Relaxed structures: Fm-3m K2PdCl6(100) on Pm-3m BaSnO3(100)

2 cells of K2PdCl6(100) on 5 of BaSnO3(100), with [010] along [012]; the film is strained by −4.2% and −4.2% in the plane and +4.1% along its normal. The learned potential PET-MAD placed the film on the substrate, for up to three pairs of terminations. DFT then relaxed up to 6 Å on each side of the interface, with the rest of the substrate held and the rest of the film rigid, and the same atoms of each slab alone.

The interface (25 Ba, 60 Cl, 20 K, 75 O, 10 Pd and 25 Sn atoms), relaxed in r2SCAN+rVV10:
215
Lattice="4.1233 8.2465 0 -8.2465 4.1233 0 0 0 60.48" pbc="T T F"
O -2.065 2.06 7.392
O -6.188 6.183 7.392
O -2.065 6.183 7.392
O 2.059 6.183 7.392
O -2.065 10.307 7.392
Ba -8.245 4.122 7.516
Ba -4.122 4.122 7.516
Ba 0.001 4.122 7.516
Ba -4.122 8.245 7.516
Ba 0.001 8.245 7.516
Sn -2.063 2.059 9.431
Sn -6.186 6.183 9.431
Sn -2.063 6.183 9.431
Sn 2.061 6.183 9.431
Sn -2.063 10.306 9.431
O 0 2.06 9.453
O -6.184 4.122 9.453
O -2.061 4.122 9.453
O -4.123 6.183 9.453
O 0 6.183 9.453
O -6.184 8.245 9.453
O -2.061 8.245 9.453
O 2.062 8.245 9.453
O -4.123 10.307 9.453
O 0 10.307 9.453
O -2.063 2.062 11.502
Ba -4.126 4.12 11.531
Ba -0.003 4.12 11.531
O -6.186 6.185 11.502
O -2.063 6.185 11.502
O 2.061 6.185 11.502
Ba -4.126 8.244 11.531
Ba -0.002 8.244 11.531
Ba 4.121 8.244 11.531
O -2.063 10.309 11.502
O -4.123 2.062 13.565
Sn -2.062 2.062 13.565
O 0 2.062 13.565
O -6.185 4.123 13.565
O -2.062 4.123 13.565
O 2.062 4.123 13.565
Sn -6.185 6.185 13.565
O -4.123 6.185 13.565
Sn -2.062 6.185 13.565
O 0 6.185 13.565
Sn 2.062 6.185 13.565
O -2.062 8.247 13.565
O 2.062 8.246 13.565
O -4.123 10.308 13.565
Sn -2.062 10.308 13.565
Ba 0 0 15.627
O -2.062 2.062 15.627
Ba -4.123 4.123 15.627
Ba 0 4.123 15.627
O -6.185 6.185 15.627
O -2.062 6.185 15.627
O 2.062 6.185 15.627
Ba -4.123 8.246 15.627
Ba 0 8.246 15.627
O -2.062 10.308 15.627
O -4.123 2.062 17.689
Sn -2.062 2.062 17.689
O 0 2.062 17.689
O -6.185 4.123 17.689
O -2.062 4.123 17.689
O 2.062 4.123 17.689
Sn -6.185 6.185 17.689
O -4.123 6.185 17.689
Sn -2.062 6.185 17.689
O 0 6.185 17.689
Sn 2.062 6.185 17.689
O -2.062 8.247 17.689
O 2.062 8.246 17.689
O -4.123 10.308 17.689
Sn -2.062 10.308 17.689
Ba 0 0 19.75
O -2.062 2.062 19.75
Ba -4.123 4.123 19.75
Ba 0 4.123 19.75
O -6.185 6.185 19.75
O -2.062 6.185 19.75
O 2.062 6.185 19.75
Ba -4.123 8.246 19.75
Ba 0 8.246 19.75
O -2.062 10.308 19.75
Sn -2.067 2.063 21.805
O -0.007 2.07 21.811
O -6.18 4.127 21.804
O -2.068 4.125 21.81
Sn -6.185 6.186 21.813
Sn -2.052 6.183 21.816
O 0 6.188 21.769
Sn 2.057 6.185 21.799
O -6.173 8.244 21.797
O -2.077 8.244 21.811
O 2.064 8.249 21.818
O -4.128 10.319 21.828
Sn -2.064 10.31 21.797
O -0.001 10.296 21.793
O -4.115 6.177 21.851
O -2.018 10.303 23.841
Ba 0 0.031 23.895
O -2.09 2.089 23.878
Ba -4.112 4.13 23.9
Ba -0.006 4.101 23.9
O -6.231 6.193 23.875
O -1.941 6.178 23.902
O 1.967 6.156 23.851
Ba -4.129 8.236 23.889
Ba -0.011 8.251 23.884
O -4.114 6.202 25.708
O -6.182 4.105 25.828
O 2.019 8.228 25.794
O -4.138 10.323 25.794
Sn -2.071 10.33 25.847
Sn -2.068 2.061 25.91
O 0.009 2.079 25.927
O 1.96 4.136 25.898
Sn -6.146 6.17 25.929
Sn -2.095 6.191 25.948
Sn 2.052 6.18 25.86
O -1.997 8.278 25.897
O -1.988 4.113 25.971
O -0.004 10.268 26.033
O 0.005 6.218 26.238
K 0.092 4.048 28.048
K -0.273 8.39 28.11
Cl -4.18 8.934 28.165
Cl -1.422 1.112 28.426
Cl -5.861 5.99 28.529
Cl -2.394 6.066 28.583
Pd -4.18 7.233 29.716
Cl -3.818 2.086 30.625
Cl 1.266 7.212 30.572
Pd -1.752 1.017 30.729
Cl -7.941 4.046 30.842
Cl -0.738 3.089 30.94
Cl -5.843 8.283 30.862
Cl -2.613 8.445 30.895
Cl -4.227 5.542 31.366
K -6.877 6.039 33.102
Cl 2.272 9.117 33.055
K -4.765 10.258 33.099
Cl -5.799 2.949 33.319
K -2.684 3.877 33.329
Cl 0.367 5.072 33.319
K -0.635 8.115 33.257
Cl -3.763 1.918 35.646
Pd -5.815 2.97 35.644
Cl -0.681 2.98 35.644
Cl -7.869 4.018 35.645
Cl -4.766 5.024 35.64
Pd 0.37 5.031 35.644
Cl -1.684 6.08 35.645
Cl 1.419 7.086 35.64
Cl -5.824 8.102 35.646
Cl -2.743 9.165 35.644
Cl -5.814 2.973 37.973
Cl 0.371 5.035 37.973
K -2.725 4.002 38.149
K -6.847 6.064 38.148
K -0.662 8.126 38.148
K -4.786 10.186 38.149
Cl -1.69 0.909 38.322
Cl -3.752 7.093 38.322
Cl -0.642 2.962 40.647
Cl -2.704 9.147 40.647
Pd -1.691 0.908 40.65
Cl -3.745 1.957 40.652
Cl -7.886 3.979 40.653
Cl -4.805 5.041 40.651
Cl -1.701 6.041 40.653
Pd -3.753 7.093 40.65
Cl 1.38 7.103 40.651
Cl -5.807 8.142 40.652
Cl -1.69 0.911 42.98
Cl -3.752 7.096 42.98
K -2.724 4.002 43.155
K -6.848 6.063 43.156
K -0.663 8.125 43.156
K -4.785 10.187 43.155
Cl -5.814 2.97 43.329
Cl 0.371 5.032 43.329
Cl -3.763 1.918 45.659
Pd -5.815 2.97 45.657
Cl -0.681 2.98 45.657
Cl -7.869 4.018 45.659
Cl -4.766 5.024 45.654
Pd 0.37 5.031 45.657
Cl -1.684 6.08 45.659
Cl 1.419 7.086 45.654
Cl -5.824 8.102 45.659
Cl -2.743 9.165 45.657
Cl -5.818 2.972 47.985
Cl 0.367 5.034 47.985
K -2.725 4.001 48.189
K -6.85 6.064 48.155
K -0.665 8.125 48.155
K -4.787 10.186 48.189
Cl -1.691 0.904 48.402
Cl -3.752 7.089 48.402
Pd -1.692 0.91 50.724
Cl -3.742 1.975 50.698
Cl -0.65 2.972 50.684
Cl -7.893 3.96 50.703
Cl -4.797 5.035 50.69
Cl -1.708 6.021 50.703
Pd -3.754 7.095 50.724
Cl 1.388 7.097 50.69
Cl -5.804 8.16 50.698
Cl -2.712 9.157 50.684
K -6.851 6.071 52.718
K -0.666 8.133 52.718
Cl -1.694 0.917 53.072
Cl -3.756 7.102 53.072

The strained slab of Fm-3m K2PdCl6(100) alone (60 Cl, 20 K and 10 Pd atoms), relaxed in r2SCAN+rVV10:
90
Lattice="4.1233 8.2465 0 -8.2465 4.1233 0 0 0 38.4" pbc="T T F"
Cl -1.691 0.91 6.799
Cl -3.753 7.095 6.799
K -6.846 6.064 7.171
K -0.661 8.125 7.171
Pd -1.689 0.904 9.148
Pd -3.75 7.088 9.148
Cl -3.73 1.988 9.182
Cl -0.626 2.956 9.204
Cl -4.814 5.036 9.196
Cl -1.709 6.003 9.175
Cl 1.372 7.099 9.195
Cl -5.791 8.173 9.181
Cl -2.688 9.14 9.203
Cl -3.772 12.189 9.175
Cl -1.688 0.899 11.472
Cl -3.749 7.085 11.472
K -2.72 3.994 11.668
K -6.843 6.056 11.702
K -0.658 8.117 11.7
K -4.781 10.178 11.668
Cl -5.811 2.963 11.871
Cl 0.374 5.025 11.871
Cl -3.758 1.912 14.197
Pd -5.81 2.964 14.195
Cl -0.677 2.974 14.195
Cl -7.864 4.012 14.197
Cl -4.761 5.018 14.192
Pd 0.375 5.025 14.195
Cl -1.679 6.074 14.197
Cl 1.424 7.08 14.192
Cl -5.82 8.096 14.197
Cl -2.739 9.159 14.195
Cl -5.809 2.967 16.525
Cl 0.376 5.029 16.525
K -2.72 3.995 16.701
K -6.842 6.058 16.7
K -0.657 8.12 16.7
K -4.782 10.18 16.701
Cl -1.686 0.902 16.874
Cl -3.747 7.087 16.874
Pd -1.687 0.902 19.202
Cl -3.741 1.95 19.204
Cl -0.638 2.956 19.199
Cl -7.881 3.973 19.204
Cl -4.8 5.035 19.202
Cl -1.696 6.035 19.204
Pd -3.748 7.087 19.202
Cl 1.385 7.097 19.202
Cl -5.803 8.135 19.204
Cl -2.699 9.141 19.199
Cl -1.686 0.905 21.532
Cl -3.748 7.09 21.532
K -2.719 3.996 21.707
K -6.843 6.057 21.708
K -0.658 8.119 21.708
K -4.781 10.181 21.707
Cl -5.809 2.964 21.881
Cl 0.376 5.026 21.881
Cl -3.758 1.912 24.211
Pd -5.81 2.964 24.209
Cl -0.677 2.974 24.209
Cl -7.864 4.012 24.21
Cl -4.761 5.018 24.206
Pd 0.375 5.025 24.209
Cl -1.679 6.074 24.21
Cl 1.424 7.08 24.206
Cl -5.82 8.096 24.211
Cl -2.739 9.159 24.209
Cl -5.813 2.966 26.537
Cl 0.372 5.028 26.537
K -2.72 3.995 26.74
K -6.845 6.058 26.706
K -0.66 8.119 26.706
K -4.782 10.18 26.74
Cl -1.686 0.898 26.954
Cl -3.748 7.083 26.954
Cl -3.737 1.969 29.25
Cl -0.645 2.966 29.236
Cl -4.792 5.029 29.242
Cl 1.393 7.091 29.242
Cl -5.799 8.154 29.25
Cl -2.707 9.151 29.236
Pd -1.688 0.904 29.276
Cl -7.888 3.954 29.254
Cl -1.703 6.015 29.254
Pd -3.749 7.089 29.276
K -6.846 6.065 31.269
K -0.661 8.127 31.269
Cl -1.69 0.911 31.623
Cl -3.751 7.096 31.623

The interface (25 Ba, 60 Cl, 20 K, 75 O, 10 Pd and 25 Sn atoms), relaxed in r2SCAN+rVV10:
215
Lattice="4.1233 8.2465 0 -8.2465 4.1233 0 0 0 60.48" pbc="T T F"
Sn -2.063 2.06 7.315
O -0.001 2.059 7.296
O -6.182 4.122 7.296
O -2.059 4.122 7.296
Sn -6.187 6.184 7.315
O -4.124 6.182 7.296
Sn -2.063 6.184 7.315
O -0.001 6.182 7.296
Sn 2.06 6.184 7.315
O -6.182 8.245 7.296
O -2.059 8.245 7.296
O 2.064 8.245 7.296
O -4.124 10.306 7.296
Sn -2.063 10.307 7.315
O -0.001 10.306 7.296
O -2.062 2.061 9.341
Ba -4.125 4.12 9.287
Ba -0.002 4.12 9.287
O -6.185 6.184 9.341
O -2.062 6.184 9.341
O 2.062 6.184 9.341
Ba -4.125 8.243 9.287
Ba -0.002 8.243 9.287
Ba 4.122 8.243 9.287
O -2.062 10.307 9.341
O -4.123 2.061 11.397
Sn -2.061 2.06 11.403
O 0.001 2.061 11.397
O -6.183 4.122 11.398
O -2.059 4.122 11.398
Sn -6.184 6.183 11.403
O -4.123 6.184 11.397
Sn -2.061 6.183 11.403
O 0.001 6.184 11.397
Sn 2.062 6.183 11.403
O -6.183 8.245 11.398
O -2.059 8.245 11.398
O 2.064 8.245 11.398
O -4.122 10.308 11.397
Sn -2.061 10.306 11.403
Ba 0 0 13.457
O -2.062 2.062 13.457
Ba -4.123 4.123 13.457
Ba 0 4.123 13.457
O -6.185 6.185 13.457
O -2.062 6.185 13.457
O 2.062 6.185 13.457
Ba -4.123 8.246 13.457
Ba 0 8.246 13.457
O -2.062 10.308 13.457
O -4.123 2.062 15.519
Sn -2.062 2.062 15.519
O 0 2.062 15.519
O -6.185 4.123 15.519
O -2.062 4.123 15.519
O 2.062 4.123 15.519
Sn -6.185 6.185 15.519
O -4.123 6.185 15.519
Sn -2.062 6.185 15.519
O 0 6.185 15.519
Sn 2.062 6.185 15.519
O -2.062 8.247 15.519
O 2.062 8.246 15.519
O -4.123 10.308 15.519
Sn -2.062 10.308 15.519
Ba 0 0 17.581
O -2.062 2.062 17.581
Ba -4.123 4.123 17.581
Ba 0 4.123 17.581
O -6.185 6.185 17.581
O -2.062 6.185 17.581
O 2.062 6.185 17.581
Ba -4.123 8.246 17.581
Ba 0 8.246 17.581
O -2.062 10.308 17.581
O -4.123 2.062 19.642
Sn -2.062 2.062 19.642
O 0 2.062 19.642
O -6.185 4.123 19.642
O -2.062 4.123 19.642
O 2.062 4.123 19.642
Sn -6.185 6.185 19.642
O -4.123 6.185 19.642
Sn -2.062 6.185 19.642
O 0 6.185 19.642
Sn 2.062 6.185 19.642
O -2.062 8.247 19.642
O 2.062 8.246 19.642
O -4.123 10.308 19.642
Sn -2.062 10.308 19.642
O -2.058 2.066 21.692
Ba -4.135 4.127 21.676
Ba 0.016 4.127 21.689
O -6.175 6.202 21.701
O -2.065 6.199 21.692
O 2.087 6.174 21.718
Ba 0.001 8.248 21.686
Ba -4.131 8.261 21.699
O -2.102 10.301 21.713
Ba -4.124 12.36 21.695
O -4.126 2.064 23.7
Sn -2.06 2.057 23.743
O 0.004 2.074 23.727
O -6.195 4.13 23.715
Sn -2.053 6.205 23.746
O -0.01 6.194 23.726
O 2.063 8.232 23.749
O -2.06 4.143 23.762
Sn -6.178 6.187 23.779
O -4.111 6.182 23.751
Sn 2.044 6.178 23.824
O -6.171 8.249 23.786
O -2.069 8.267 23.782
Sn -2.069 10.329 23.805
O -4.133 10.312 23.883
Ba -4.068 4.126 25.636
Ba -0.031 0.067 25.742
Ba -0.036 4.013 25.739
Ba 0.007 8.322 25.71
O -2.061 2.043 25.752
O -6.19 6.157 25.811
O -2.064 6.328 25.791
Ba -4.132 8.226 25.803
O 1.925 6.18 25.878
O -1.936 10.393 25.851
Cl -2.115 5.164 27.957
Cl -4.207 10.495 28.405
K -5.568 3.304 28.61
K 1.117 5.931 28.58
Cl -2.959 2.158 29.356
Cl 0.068 3.219 29.395
Pd -1.972 4.158 30.078
Cl -4.037 5.068 30.63
Cl -5.188 8.341 30.672
Cl -2.026 9.346 30.651
Cl -0.953 6.114 30.809
Pd -4.104 10.388 30.78
Cl -7.239 4.242 30.909
Cl 2.115 7.372 30.988
Cl -1.828 3.474 32.419
K -3.025 7.102 33.09
Cl -4.003 10.19 33.081
K -5 3.095 33.159
K 1.009 5.088 33.194
K -0.906 0.832 33.411
Cl -6.116 6.183 33.353
Cl 0.028 8.246 33.356
Cl -3.013 2.03 35.677
Cl 0.069 3.086 35.682
Cl -7.175 4.109 35.68
Cl -4.072 5.108 35.682
Pd -6.123 6.16 35.68
Cl -0.99 6.171 35.68
Cl 2.113 7.17 35.682
Cl -5.075 8.215 35.677
Pd 0.061 8.222 35.68
Cl -1.993 9.271 35.682
Cl -6.123 6.164 38.01
Cl 0.062 8.225 38.01
K -0.972 1.007 38.186
K -5.094 3.07 38.185
K 1.091 5.132 38.185
K -3.033 7.192 38.186
Cl -1.999 4.099 38.359
Cl -4.061 10.284 38.359
Cl -3.052 2.047 40.687
Cl 0.052 3.047 40.689
Cl -7.136 4.091 40.684
Pd -2 4.099 40.687
Cl -4.054 5.147 40.688
Cl -0.951 6.153 40.684
Cl 2.131 7.209 40.688
Cl -5.114 8.232 40.687
Cl -2.01 9.232 40.689
Pd -4.062 10.284 40.687
Cl -1.999 4.102 43.017
Cl -4.061 10.287 43.017
K -0.971 1.008 43.192
K -5.095 3.069 43.193
K 1.09 5.131 43.193
K -3.032 7.193 43.192
Cl -6.122 6.161 43.366
Cl 0.062 8.223 43.366
Cl -3.013 2.03 45.691
Cl 0.069 3.086 45.695
Cl -7.175 4.109 45.694
Cl -4.072 5.108 45.696
Pd -6.123 6.16 45.694
Cl -0.99 6.171 45.694
Cl 2.113 7.17 45.696
Cl -5.075 8.215 45.691
Pd 0.061 8.222 45.694
Cl -1.993 9.271 45.695
Cl -6.127 6.163 48.022
Cl 0.058 8.225 48.022
K -0.972 1.006 48.225
K -5.097 3.07 48.191
K 1.088 5.131 48.191
K -3.034 7.191 48.225
Cl -2 4.095 48.439
Cl -4.061 10.28 48.439
Cl -3.044 2.041 50.727
Cl 0.045 3.027 50.739
Cl -7.144 4.101 50.721
Cl -4.051 5.166 50.735
Cl -0.959 6.163 50.721
Cl 2.134 7.228 50.735
Cl -5.106 8.226 50.727
Cl -2.017 9.212 50.739
Pd -2.001 4.101 50.761
Pd -4.063 10.286 50.761
K -5.098 3.077 52.754
K 1.087 5.138 52.754
Cl -2.003 4.107 53.108
Cl -4.065 10.292 53.108
